Relaxed surfaces of HoGaO3 (Ia-3)

Miller indices refer to the conventional cell with roughly a = 12.5 Å. A slab's termination, or an adsorbate's site, needn't be the most stable one. Unless it was free, the lattice is the bulk crystal's, which may come from another functional.

A (100) slab with OH added as an adsorbate (32 Ga, 1 H, 32 Ho and 97 O atoms, net moment 1 μB), relaxed in r2SCAN with the first 82 atoms held:
162
Lattice="12.4536 0 0 0 12.4536 0 0 0 27.7826" pbc="T T F"
Ho 0 3.113 6.639
Ho 6.227 9.34 6.639
O 12.156 0.919 6.722
O 0.299 5.307 6.721
O 6.525 7.146 6.722
O 5.928 11.534 6.721
O 3.351 1.221 7.338
O 9.103 5.006 7.337
O 2.876 7.448 7.338
O 9.578 11.233 7.337
O 7.639 2.328 7.627
O 4.814 3.899 7.627
O 11.041 8.555 7.627
O 1.413 10.126 7.627
Ga 10.914 0.019 7.771
Ga 1.539 6.208 7.771
Ga 7.766 6.245 7.771
Ga 4.687 12.435 7.771
Ho 7.826 0.121 7.977
Ho 4.627 6.106 7.977
Ho 10.854 6.348 7.977
Ho 1.599 12.333 7.977
Ga 3.239 3.027 8.1
Ga 9.215 3.2 8.1
Ga 2.988 9.254 8.1
Ga 9.466 9.427 8.1
O 1.298 2.595 8.223
O 11.156 3.632 8.223
O 4.929 8.821 8.223
O 7.525 9.859 8.223
O 9.769 1.256 8.587
O 2.685 4.971 8.589
O 8.911 7.483 8.587
O 3.542 11.197 8.589
O 5.878 0.763 8.982
O 6.576 5.464 8.982
O 0.349 6.99 8.982
O 12.104 11.691 8.982
Ho 6.227 3.113 9.178
Ho 0 9.34 9.178
Ga 0 3.114 9.495
Ga 6.227 9.34 9.495
O 3.829 2.763 9.861
O 8.625 3.464 9.86
O 2.398 8.99 9.861
O 10.056 9.691 9.86
O 2.011 0.347 10.243
O 10.442 5.88 10.243
O 4.215 6.574 10.243
O 8.238 12.107 10.243
O 11.65 2.011 10.7
O 0.804 4.215 10.7
O 7.031 8.238 10.7
O 5.423 10.442 10.7
Ho 0 0 11.047
Ho 6.227 0 11.047
Ga 3.113 1.589 11.047
Ho 9.34 1.6 11.047
Ho 3.113 4.627 11.047
Ga 9.34 4.638 11.047
Ho 0 6.227 11.047
Ho 6.227 6.227 11.047
Ga 3.113 7.816 11.047
Ho 9.34 7.827 11.047
Ho 3.113 10.854 11.047
Ga 9.34 10.865 11.047
O 7.031 2.011 11.394
O 5.423 4.215 11.394
O 11.65 8.238 11.394
O 0.804 10.442 11.394
O 4.215 0.347 11.851
O 8.238 5.88 11.851
O 2.011 6.574 11.851
O 10.442 12.107 11.851
O 2.433 2.776 12.3
O 10.021 3.451 12.3
O 3.794 9.003 12.3
O 8.66 9.678 12.3
Ho 0 3.113 12.647
Ga 6.227 3.113 12.636
Ga 0 9.34 12.636
Ho 6.227 9.34 12.647
O 0.352 0.805 13.063
O 12.101 5.477 13.091
O 5.882 7.021 13.072
O 6.577 11.642 13.062
O 3.482 4.989 13.446
O 8.978 1.257 13.495
O 9.715 7.505 13.521
O 2.743 11.179 13.499
O 5.011 2.403 13.826
O 7.466 3.857 13.808
O 1.201 8.611 13.84
O 11.248 10.091 13.818
Ga 3.139 3.129 14.103
Ga 9.302 3.119 14.12
Ga 3.073 9.321 14.135
Ho 10.859 0.045 14.18
Ho 1.59 6.149 14.2
Ga 4.659 6.217 14.2
Ho 7.813 6.292 14.2
Ga 10.902 6.276 14.244
Ga 9.346 9.352 14.152
Ga 1.583 12.449 14.172
Ho 4.691 12.389 14.223
Ga 7.795 12.449 14.209
O 11.176 2.442 14.491
O 1.231 3.774 14.456
O 7.475 8.689 14.524
O 4.93 9.979 14.465
O 2.831 1.227 14.774
O 9.673 5 14.814
O 3.402 7.443 14.821
O 9.038 11.198 14.774
O 6.607 0.741 15.378
O 5.903 5.536 15.406
O 0.347 11.74 15.375
O 12.149 6.978 15.467
Ho 6.204 3.133 15.649
Ho 12.392 9.396 15.611
Ga 0 3.093 15.706
Ga 6.177 9.377 15.736
O 3.782 3.559 15.861
O 8.578 2.803 15.989
O 10.146 9.021 15.973
O 2.31 9.644 15.998
O 10.507 0.318 16.472
O 1.978 5.738 16.501
O 8.234 6.58 16.496
O 4.294 11.996 16.482
O 6.962 10.669 16.715
O 0.89 1.987 16.824
O 11.545 4.197 16.848
O 5.328 8.24 16.865
Ho 3.076 1.592 17.006
Ho 9.425 4.669 17.055
Ho 3.195 7.741 17.114
Ho 9.059 10.795 17.103
Ga 9.308 1.546 17.158
O 5.285 1.921 17.208
Ga 3.031 10.914 17.188
Ga 3.287 4.661 17.26
Ga 9.427 7.836 17.318
Ho 0.047 0.085 17.367
Ho 12.449 6.094 17.439
Ho 6.245 6.351 17.412
Ho 6.242 0.063 17.537
O 12.289 10.325 17.81
O 6.629 4.217 17.919
O 8.319 0.293 18.018
O 4.21 6.043 18.015
O 10.42 6.445 17.986
O 2.089 12.286 17.967
O 1.129 7.7 18.302
O 10.052 2.815 18.35
O 8.81 9.124 18.37
O 3.503 3.337 18.565
Ga 1.173 9.447 18.589
O 2.978 9.657 18.58
Ga 5.367 3.076 18.659
O 5.873 1.609 19.677
H 6.41 1.707 20.465

A (100) slab with OH added as an adsorbate (32 Ga, 1 H, 32 Ho and 97 O atoms, net moment 0.8 μB), relaxed in r2SCAN with the first 82 atoms held:
162
Lattice="12.4536 0 0 0 12.4536 0 0 0 27.7826" pbc="T T F"
Ga 4.999 3.253 6.728
O 3.181 3.437 6.729
Ga 1.227 9.48 6.728
O 3.046 9.664 6.729
O 9.894 2.833 6.905
O 8.787 9.059 6.905
O 5.028 1.502 7.006
O 1.199 7.729 7.006
O 8.255 0.217 7.3
O 4.195 5.964 7.325
O 10.425 6.444 7.3
O 2.032 12.191 7.325
O 6.394 4.046 7.511
O 12.286 10.273 7.511
Ho 6.264 0.013 7.967
Ho 12.444 0.023 7.977
Ga 9.311 1.55 7.981
Ho 6.237 6.25 7.977
Ho 12.417 6.24 7.967
Ga 9.37 7.777 7.981
Ho 9.618 4.522 8.133
Ga 3.156 4.684 8.127
Ho 9.063 10.749 8.133
Ga 3.071 10.911 8.127
Ho 2.992 1.52 8.158
Ho 3.235 7.747 8.158
O 0.855 1.921 8.451
O 11.724 4.347 8.546
O 5.372 8.148 8.451
O 6.957 10.574 8.546
O 10.474 0.284 8.806
O 8.206 6.51 8.806
O 1.974 5.83 8.888
O 4.253 12.057 8.888
O 8.557 2.759 9.31
O 3.883 3.414 9.294
O 10.123 8.986 9.31
O 2.344 9.641 9.294
Ga 0.024 3.083 9.565
Ga 6.203 9.31 9.565
Ho 6.303 3.145 9.694
Ho 12.378 9.371 9.694
O 6.574 0.804 10.02
O 5.88 5.423 10.02
O 12.107 7.031 10.02
O 0.347 11.65 10.02
O 2.776 1.253 10.442
O 9.678 4.974 10.442
O 3.451 7.48 10.442
O 9.003 11.201 10.442
O 11.201 2.433 10.785
O 1.253 3.794 10.785
O 7.48 8.66 10.785
O 4.974 10.021 10.785
Ga 1.589 0 11.122
Ho 4.627 0 11.122
Ga 7.816 0 11.122
Ho 10.854 0 11.122
Ga 3.113 3.113 11.122
Ga 9.34 3.113 11.122
Ho 1.6 6.227 11.122
Ga 4.638 6.227 11.122
Ho 7.827 6.227 11.122
Ga 10.865 6.227 11.122
Ga 3.113 9.34 11.122
Ga 9.34 9.34 11.122
O 4.974 2.433 11.46
O 7.48 3.794 11.46
O 1.253 8.66 11.46
O 11.201 10.021 11.46
O 9.003 1.253 11.803
O 3.451 4.974 11.803
O 9.678 7.48 11.803
O 2.776 11.201 11.803
O 0.347 0.804 12.224
O 12.107 5.423 12.224
O 5.88 7.031 12.224
O 6.574 11.65 12.224
Ho 0 3.113 12.636
Ga 6.227 3.113 12.647
Ga 0 9.34 12.647
Ho 6.227 9.34 12.636
O 8.656 9.689 12.945
O 2.415 2.766 12.955
O 10.035 3.45 12.96
O 3.793 8.995 12.987
O 4.169 0.306 13.412
O 8.277 5.898 13.391
O 2.05 6.555 13.422
O 10.405 12.133 13.401
O 7.037 1.997 13.862
O 5.438 4.226 13.881
O 11.645 8.214 13.855
O 0.803 10.432 13.902
Ga 3.053 1.536 14.172
Ho 9.301 1.605 14.204
Ho 3.15 4.619 14.201
Ga 9.392 4.679 14.172
Ga 3.149 7.789 14.24
Ho 9.378 7.839 14.183
Ga 9.285 10.907 14.175
Ho 6.164 0.043 14.255
Ho 6.29 6.19 14.263
Ho 0.057 6.271 14.257
Ho 3.101 10.816 14.277
Ho 12.401 12.397 14.256
O 7.075 8.229 14.524
O 11.648 2 14.562
O 0.79 4.212 14.558
O 5.465 10.437 14.553
O 4.257 6.536 15.035
O 8.19 12.111 15.049
O 1.954 0.349 15.067
O 10.484 5.88 15.058
O 3.803 2.723 15.357
O 8.633 3.506 15.366
O 10.021 9.722 15.367
O 2.44 8.954 15.471
Ga 12.442 3.109 15.763
Ga 6.287 9.322 15.755
Ho 6.219 3.119 16.063
Ho 0.029 9.338 16.103
O 5.841 0.821 16.281
O 6.602 5.458 16.31
O 0.346 6.99 16.316
O 12.069 11.695 16.304
O 9.737 1.292 16.679
O 2.693 4.93 16.653
O 8.914 7.49 16.694
O 3.545 11.209 16.663
O 4.974 8.676 16.885
O 1.274 2.585 17.043
O 11.149 3.649 17.036
Ga 3.214 3.002 17.12
Ga 9.218 3.237 17.132
Ga 9.405 9.463 17.133
O 7.502 9.897 17.054
Ho 7.78 0.049 17.304
Ho 4.632 6.189 17.281
Ho 10.843 6.334 17.293
Ga 3.065 9.281 17.332
Ho 1.583 12.348 17.307
Ga 4.675 0.001 17.508
Ga 10.883 0.04 17.505
Ga 1.541 6.164 17.501
Ga 7.754 6.272 17.542
O 7.641 2.355 17.623
O 4.797 3.888 17.604
O 11 8.58 17.615
O 1.388 10.142 17.606
O 3.331 1.234 17.931
O 9.096 5.016 17.942
O 2.847 7.376 17.949
O 9.569 11.252 17.929
O 6 11.622 18.481
O 12.13 0.924 18.551
Ho 12.434 3.11 18.631
O 0.289 5.29 18.55
O 6.488 7.144 18.569
Ho 5.998 9.348 18.661
O 3.87 9.59 19.164
H 3.323 8.988 19.679

A (100) slab with OH added as an adsorbate (32 Ga, 1 H, 32 Ho and 97 O atoms, net moment 1 μB), relaxed in r2SCAN with the first 82 atoms held:
162
Lattice="12.4536 0 0 0 12.4536 0 0 0 27.7826" pbc="T T F"
Ga 4.999 3.253 6.728
O 3.181 3.437 6.729
Ga 1.227 9.48 6.728
O 3.046 9.664 6.729
O 9.894 2.833 6.905
O 8.787 9.059 6.905
O 5.028 1.502 7.006
O 1.199 7.729 7.006
O 8.255 0.217 7.3
O 4.195 5.964 7.325
O 10.425 6.444 7.3
O 2.032 12.191 7.325
O 6.394 4.046 7.511
O 12.286 10.273 7.511
Ho 6.264 0.013 7.967
Ho 12.444 0.023 7.977
Ga 9.311 1.55 7.981
Ho 6.237 6.25 7.977
Ho 12.417 6.24 7.967
Ga 9.37 7.777 7.981
Ho 9.618 4.522 8.133
Ga 3.156 4.684 8.127
Ho 9.063 10.749 8.133
Ga 3.071 10.911 8.127
Ho 2.992 1.52 8.158
Ho 3.235 7.747 8.158
O 0.855 1.921 8.451
O 11.724 4.347 8.546
O 5.372 8.148 8.451
O 6.957 10.574 8.546
O 10.474 0.284 8.806
O 8.206 6.51 8.806
O 1.974 5.83 8.888
O 4.253 12.057 8.888
O 8.557 2.759 9.31
O 3.883 3.414 9.294
O 10.123 8.986 9.31
O 2.344 9.641 9.294
Ga 0.024 3.083 9.565
Ga 6.203 9.31 9.565
Ho 6.303 3.145 9.694
Ho 12.378 9.371 9.694
O 6.574 0.804 10.02
O 5.88 5.423 10.02
O 12.107 7.031 10.02
O 0.347 11.65 10.02
O 2.776 1.253 10.442
O 9.678 4.974 10.442
O 3.451 7.48 10.442
O 9.003 11.201 10.442
O 11.201 2.433 10.785
O 1.253 3.794 10.785
O 7.48 8.66 10.785
O 4.974 10.021 10.785
Ga 1.589 0 11.122
Ho 4.627 0 11.122
Ga 7.816 0 11.122
Ho 10.854 0 11.122
Ga 3.113 3.113 11.122
Ga 9.34 3.113 11.122
Ho 1.6 6.227 11.122
Ga 4.638 6.227 11.122
Ho 7.827 6.227 11.122
Ga 10.865 6.227 11.122
Ga 3.113 9.34 11.122
Ga 9.34 9.34 11.122
O 4.974 2.433 11.46
O 7.48 3.794 11.46
O 1.253 8.66 11.46
O 11.201 10.021 11.46
O 9.003 1.253 11.803
O 3.451 4.974 11.803
O 9.678 7.48 11.803
O 2.776 11.201 11.803
O 0.347 0.804 12.224
O 12.107 5.423 12.224
O 5.88 7.031 12.224
O 6.574 11.65 12.224
Ho 0 3.113 12.636
Ga 6.227 3.113 12.647
Ga 0 9.34 12.647
Ho 6.227 9.34 12.636
O 2.43 2.766 12.947
O 10.024 3.458 12.992
O 3.801 9.002 12.973
O 8.641 9.682 12.955
O 4.167 0.306 13.409
O 8.275 5.899 13.428
O 2.056 6.551 13.404
O 10.404 12.142 13.412
O 5.415 4.254 13.841
O 7.024 2.028 13.916
O 11.687 8.246 13.917
O 0.813 10.461 13.861
Ga 3.068 1.556 14.171
Ho 3.16 4.613 14.184
Ga 9.381 4.668 14.243
Ga 3.165 7.769 14.183
Ho 9.369 7.835 14.194
Ho 3.063 10.851 14.175
Ga 9.278 10.918 14.163
Ho 6.168 0.061 14.255
Ho 9.329 1.639 14.267
Ho 0.062 6.249 14.254
Ho 6.281 6.184 14.262
Ho 12.389 12.414 14.259
O 0.85 4.222 14.527
O 11.703 2.013 14.554
O 7.025 8.248 14.56
O 5.401 10.459 14.587
O 1.961 0.365 15.047
O 10.48 5.935 15.036
O 4.261 6.581 15.079
O 8.176 12.102 15.053
O 10.043 9.739 15.347
O 3.816 2.726 15.368
O 2.401 8.948 15.389
O 8.684 3.495 15.47
Ga 0.067 3.128 15.756
Ga 6.248 9.364 15.766
Ho 12.447 9.321 15.991
Ho 6.278 3.107 16.138
O 5.833 0.699 16.331
O 6.594 5.451 16.312
O 0.402 6.995 16.294
O 12.129 11.595 16.302
O 9.807 1.207 16.632
O 2.684 4.945 16.681
O 8.922 7.538 16.688
O 3.436 11.151 16.714
O 11.21 3.772 16.881
O 4.961 8.816 17.046
O 7.524 9.889 17.045
O 1.294 2.544 17.056
Ga 3.213 3.032 17.131
Ga 3.074 9.109 17.124
Ga 9.49 9.438 17.123
Ho 1.555 0.112 17.293
Ho 7.85 0.105 17.286
Ga 9.298 3.159 17.323
Ho 4.65 6.058 17.318
Ho 10.866 6.312 17.277
Ga 1.533 6.153 17.519
Ga 7.782 6.281 17.505
Ga 10.924 12.432 17.496
O 7.639 2.279 17.594
O 4.811 3.87 17.628
O 11.107 8.593 17.559
Ga 4.657 12.411 17.569
O 1.645 10.202 17.715
O 9.098 5.076 17.943
O 9.585 11.205 17.94
O 3.372 1.23 17.952
O 2.883 7.4 17.95
O 12.229 0.848 18.473
O 0.265 5.314 18.567
O 6.51 7.131 18.556
Ho 6.263 9.327 18.645
O 5.851 11.475 18.6
Ho 12.214 3.13 18.663
O 10.1 2.845 19.161
H 9.532 3.424 19.678

A (100) slab (32 Ga, 32 Ho and 96 O atoms), relaxed in r2SCAN with the first 82 atoms held:
160
Lattice="12.4536 0 0 0 12.4536 0 0 0 27.7826" pbc="T T F"
Ho 0 3.113 6.639
Ho 6.227 9.34 6.639
O 12.156 0.919 6.722
O 0.299 5.307 6.721
O 6.525 7.146 6.722
O 5.928 11.534 6.721
O 3.351 1.221 7.338
O 9.103 5.006 7.337
O 2.876 7.448 7.338
O 9.578 11.233 7.337
O 7.639 2.328 7.627
O 4.814 3.899 7.627
O 11.041 8.555 7.627
O 1.413 10.126 7.627
Ga 10.914 0.019 7.771
Ga 1.539 6.208 7.771
Ga 7.766 6.245 7.771
Ga 4.687 12.435 7.771
Ho 7.826 0.121 7.977
Ho 4.627 6.106 7.977
Ho 10.854 6.348 7.977
Ho 1.599 12.333 7.977
Ga 3.239 3.027 8.1
Ga 9.215 3.2 8.1
Ga 2.988 9.254 8.1
Ga 9.466 9.427 8.1
O 1.298 2.595 8.223
O 11.156 3.632 8.223
O 4.929 8.821 8.223
O 7.525 9.859 8.223
O 9.769 1.256 8.587
O 2.685 4.971 8.589
O 8.911 7.483 8.587
O 3.542 11.197 8.589
O 5.878 0.763 8.982
O 6.576 5.464 8.982
O 0.349 6.99 8.982
O 12.104 11.691 8.982
Ho 6.227 3.113 9.178
Ho 0 9.34 9.178
Ga 0 3.114 9.495
Ga 6.227 9.34 9.495
O 3.829 2.763 9.861
O 8.625 3.464 9.86
O 2.398 8.99 9.861
O 10.056 9.691 9.86
O 2.011 0.347 10.243
O 10.442 5.88 10.243
O 4.215 6.574 10.243
O 8.238 12.107 10.243
O 11.65 2.011 10.7
O 0.804 4.215 10.7
O 7.031 8.238 10.7
O 5.423 10.442 10.7
Ho 0 0 11.047
Ho 6.227 0 11.047
Ga 3.113 1.589 11.047
Ho 9.34 1.6 11.047
Ho 3.113 4.627 11.047
Ga 9.34 4.638 11.047
Ho 0 6.227 11.047
Ho 6.227 6.227 11.047
Ga 3.113 7.816 11.047
Ho 9.34 7.827 11.047
Ho 3.113 10.854 11.047
Ga 9.34 10.865 11.047
O 7.031 2.011 11.394
O 5.423 4.215 11.394
O 11.65 8.238 11.394
O 0.804 10.442 11.394
O 4.215 0.347 11.851
O 8.238 5.88 11.851
O 2.011 6.574 11.851
O 10.442 12.107 11.851
O 2.433 2.776 12.3
O 10.021 3.451 12.3
O 3.794 9.003 12.3
O 8.66 9.678 12.3
Ho 0 3.113 12.647
Ga 6.227 3.113 12.636
Ga 0 9.34 12.636
Ho 6.227 9.34 12.647
O 0.338 0.804 13.064
O 12.126 5.469 13.101
O 5.889 7.031 13.063
O 6.555 11.696 13.101
O 8.945 1.273 13.521
O 3.5 4.969 13.505
O 9.736 7.499 13.521
O 2.728 11.195 13.506
O 5.015 2.397 13.824
O 7.444 3.873 13.812
O 1.213 8.622 13.822
O 11.238 10.1 13.812
Ga 3.157 3.098 14.126
Ga 3.072 9.324 14.127
Ga 1.55 0.004 14.193
Ho 10.828 0.054 14.216
Ga 9.33 3.123 14.152
Ho 1.595 6.178 14.182
Ga 4.677 6.232 14.193
Ho 7.854 6.28 14.215
Ga 9.351 9.351 14.152
Ho 4.632 12.405 14.182
Ga 7.757 0.041 14.264
Ga 10.924 6.268 14.265
O 11.196 2.431 14.5
O 1.297 3.743 14.463
O 7.486 8.658 14.499
O 4.93 9.969 14.463
O 2.798 1.237 14.801
O 9.69 4.983 14.779
O 3.43 7.465 14.801
O 8.993 11.211 14.778
O 6.52 0.832 15.447
O 5.916 5.529 15.394
O 12.162 7.058 15.448
O 0.311 11.754 15.393
Ho 6.304 3.182 15.606
Ho 12.379 9.407 15.605
Ga 0.047 3.08 15.7
Ga 6.182 9.307 15.699
O 8.555 2.793 15.969
O 3.92 3.407 15.979
O 10.127 9.021 15.97
O 2.306 9.634 15.981
O 1.999 5.81 16.407
O 4.231 12.036 16.408
O 10.433 0.287 16.517
O 8.25 6.513 16.515
O 11.743 4.369 16.686
O 6.942 10.598 16.677
O 0.847 1.935 16.851
O 5.381 8.165 16.852
Ho 2.985 1.526 17.106
Ho 9.648 4.546 17.114
Ga 3.219 4.693 17.146
Ho 3.242 7.752 17.107
Ho 9.034 10.772 17.115
Ga 3.012 10.919 17.149
Ga 9.264 1.569 17.319
Ga 9.417 7.796 17.318
Ho 12.409 0.064 17.406
Ho 0.031 6.196 17.439
Ho 6.274 6.295 17.407
Ho 6.199 12.423 17.437
O 6.373 4.047 17.811
O 12.309 10.27 17.812
O 8.216 0.23 18.005
O 4.215 5.992 17.972
O 10.467 6.458 18.004
O 2.015 12.218 17.974
O 4.968 1.472 18.372
O 9.895 2.858 18.363
O 1.265 7.695 18.376
O 8.778 9.082 18.361
O 3.178 3.449 18.537
O 3.052 9.674 18.54
Ga 4.993 3.228 18.591
Ga 1.237 9.452 18.59
